Relaxed point defects in CF2 (P21/c)

Each is one defect in a periodic cell, named by the atoms that it adds and removes. Nearby atoms may have rearranged, and its site needn't be the most stable one. Unless it was free, the lattice is the bulk crystal's, which may come from another functional.

One interstitial H atom (C24F48H, charge +1), loosely relaxed in r2SCAN+rVV10:
73
Lattice="-5.7321 5.9003 -5.5451 -5.7321 -5.9003 -5.5451 -7.3005 5.9003 5.3381" pbc="T T T"
C -11.267 0.223 -10.507
C -8.435 -3.168 -7.766
C -12.719 2.768 -7.775
C -8.367 2.72 -7.623
F -11.594 2.107 -7.542
F -9.474 0.026 -7.26
F -13.39 3.054 -6.667
F -6.936 -0.943 -6.565
F -9.041 3.012 -6.522
C -10.228 -0.205 -6.19
H -6.254 1.389 -5.094
C -14.25 6.055 -5.076
C -9.868 0.174 -4.976
C -5.691 0.448 -5.011
C -9.903 6.089 -5.05
F -13.148 6.732 -4.781
F -8.808 6.78 -4.779
F -8.733 0.828 -4.724
F -13.14 0.874 -4.75
F -15.449 2.789 -4.742
F -6.744 -3.082 -4.552
F -11.079 2.811 -4.551
F -6.849 3.13 -4.487
F -6.175 -0.31 -4.004
F -14.97 5.764 -3.996
F -10.618 5.806 -3.964
F -10.592 -0.046 -3.891
F -6.245 5.858 -3.875
F -12.921 3.761 -3.782
F -8.531 -2.127 -3.667
F -4.207 3.763 -3.677
F -4.119 -2.157 -3.546
C -11.791 3.137 -3.492
F -8.663 3.918 -3.499
C -7.409 -2.798 -3.437
C -7.518 3.277 -3.342
C -11.329 8.641 -2.322
F -14.618 2.058 -2.183
C -7.064 2.818 -2.189
C -11.414 2.873 -2.246
F -5.927 2.145 -2.081
F -10.209 7.972 -2.091
F -12.427 5.872 -1.99
F -14.548 7.933 -2.035
F -12.472 0.125 -1.923
F -10.303 2.248 -1.918
F -8.146 0.099 -1.83
F -3.829 0.101 -1.812
F -8.1 6.032 -1.8
F -12.158 3.227 -1.197
F -12.015 8.898 -1.21
F -3.375 3.029 -1.115
F -9.964 -0.88 -1.037
F -5.628 -0.878 -0.978
F -7.698 2.974 -1.039
F -9.901 5.008 -1.018
C -13.174 5.619 -0.987
F -1.262 -0.836 -0.907
F -5.611 5.043 -0.926
C -8.866 -0.195 -0.757
C -4.53 -0.179 -0.722
C -8.814 5.72 -0.729
C -8.488 6.064 0.504
F -11.679 6.595 0.52
F -11.731 0.915 0.627
F -9.629 2.769 0.945
F -5.335 2.852 0.909
F -9.21 5.751 1.57
F -7.13 3.777 1.809
C -10.396 8.982 1.905
C -10.313 3.061 2.04
C -6.008 3.108 2.019
C -7.461 5.751 4.702

One interstitial H atom (C24F48H, charge -1), loosely relaxed in r2SCAN+rVV10:
73
Lattice="-5.7321 5.9003 -5.5451 -5.7321 -5.9003 -5.5451 -7.3005 5.9003 5.3381" pbc="T T T"
C -11.319 0.187 -10.376
C -12.763 2.852 -7.799
C -8.419 -3.074 -7.707
C -8.393 2.756 -7.613
F -11.701 2.101 -7.507
F -9.517 0.007 -7.244
F -13.457 3.195 -6.725
F -9.128 3.084 -6.548
F -7.006 -0.915 -6.309
C -10.276 -0.14 -6.16
C -9.92 0.315 -4.973
C -14.196 6.007 -5.044
C -9.839 6.102 -5.012
C -5.501 0.21 -4.94
F -8.764 0.944 -4.769
F -13.182 0.97 -4.819
F -12.903 6.161 -4.846
F -15.45 2.891 -4.69
F -17.526 6.771 -4.715
F -11.113 2.938 -4.595
F -6.603 -3.083 -4.537
F -6.688 2.845 -4.467
F -10.654 0.224 -3.883
F -10.497 5.702 -3.939
F -14.873 5.893 -3.898
F -8.361 -1.948 -3.84
F -6.209 0.011 -3.833
F -6.325 5.766 -3.777
F -12.993 3.686 -3.707
F -8.482 3.8 -3.599
F -4.186 3.881 -3.599
C -7.336 -2.698 -3.491
F -4.075 -2.031 -3.541
C -11.806 3.144 -3.483
C -7.371 3.112 -3.358
C -11.356 2.843 -2.28
C -11.311 8.866 -2.295
F -10.444 -1.853 -2.188
C -6.973 2.746 -2.153
F -14.619 2.12 -2.132
F -10.177 2.289 -2.052
F -10.512 7.777 -2.09
F -14.649 7.92 -1.957
F -5.855 2.066 -1.941
F -12.491 5.836 -1.899
F -8.285 0.149 -1.804
F -12.455 0.221 -1.774
F -3.729 0.238 -1.762
F -8.194 6.024 -1.815
F -12.05 3.047 -1.166
F -12.117 8.975 -1.19
F -3.357 3.119 -1.059
F -5.452 -0.925 -1.02
F -7.647 3.008 -1.047
F -9.949 4.984 -0.957
F -1.254 -0.807 -0.855
H -10.1 -0.118 -0.854
F -5.678 5.128 -0.867
C -13.18 5.669 -0.787
C -4.426 -0.152 -0.697
C -9.049 0.041 -0.685
C -8.877 5.73 -0.716
C -8.517 6.118 0.492
F -11.688 6.795 0.617
F -3.064 0.972 0.817
F -5.356 2.84 0.964
F -9.602 2.858 0.954
F -9.207 5.838 1.587
F -6.975 4.126 1.852
C -6.387 2.807 1.986
C -10.285 3.142 2.049
C -10.38 9.081 1.966
C -7.467 5.772 4.81

One interstitial H atom (C24F48H, atomic moments summing to 0.7 μB), loosely relaxed in r2SCAN+rVV10:
73
Lattice="-5.7321 5.9003 -5.5451 -5.7321 -5.9003 -5.5451 -7.3005 5.9003 5.3381" pbc="T T T"
C -11.309 0.206 -10.415
C -12.769 2.816 -7.784
C -8.407 -3.082 -7.728
C -8.418 2.805 -7.656
F -11.675 2.12 -7.494
F -9.551 0.102 -7.281
F -13.482 3.131 -6.713
F -9.121 3.067 -6.562
F -7.057 -0.88 -6.335
C -10.26 -0.135 -6.184
C -9.894 0.273 -4.983
C -9.839 6.063 -5.032
C -14.164 6.164 -5
C -5.553 0.181 -4.902
F -13.152 0.943 -4.806
F -17.511 6.795 -4.793
F -8.784 0.955 -4.741
F -15.458 2.896 -4.711
F -12.916 6.514 -4.722
F -11.122 2.912 -4.622
F -6.649 -3.08 -4.539
F -6.711 2.854 -4.505
F -10.614 0.044 -3.893
F -10.505 5.719 -3.939
F -14.882 6.006 -3.89
F -8.454 -2.056 -3.785
F -6.26 -0.057 -3.804
F -6.309 5.829 -3.802
F -12.959 3.781 -3.748
F -4.179 -2.065 -3.575
F -8.494 3.816 -3.622
F -4.192 3.878 -3.607
C -7.371 -2.753 -3.473
C -11.808 3.166 -3.514
C -7.378 3.136 -3.392
C -11.38 2.846 -2.307
F -14.602 2.122 -2.163
C -6.963 2.783 -2.189
C -11.205 8.796 -2.164
F -10.226 2.234 -2.082
F -10.402 7.721 -2.065
F -14.6 8.041 -2.062
F -10.46 -1.891 -1.977
F -5.844 2.107 -1.971
F -12.539 5.924 -1.868
F -12.46 0.137 -1.819
F -3.776 0.162 -1.795
F -8.165 6.015 -1.807
F -8.175 0.239 -1.747
F -12.06 3.087 -1.192
F -12.117 8.785 -1.175
F -7.622 3.061 -1.071
F -3.342 3.104 -1.072
F -5.536 -0.905 -0.987
F -9.939 4.998 -0.961
F -1.261 -0.852 -0.858
F -5.635 5.073 -0.876
H -10.004 -0.128 -0.83
C -13.238 5.694 -0.766
C -4.465 -0.177 -0.712
C -8.956 0.096 -0.653
C -8.856 5.722 -0.714
C -8.499 6.11 0.497
F -11.734 6.751 0.679
F -3.035 0.904 0.772
F -9.655 2.913 0.92
F -5.334 2.848 1.004
F -9.185 5.816 1.594
F -7.083 3.855 1.888
C -6.165 2.902 2.041
C -10.361 3.168 2.014
C -10.382 9.083 1.952
C -7.476 5.743 4.787
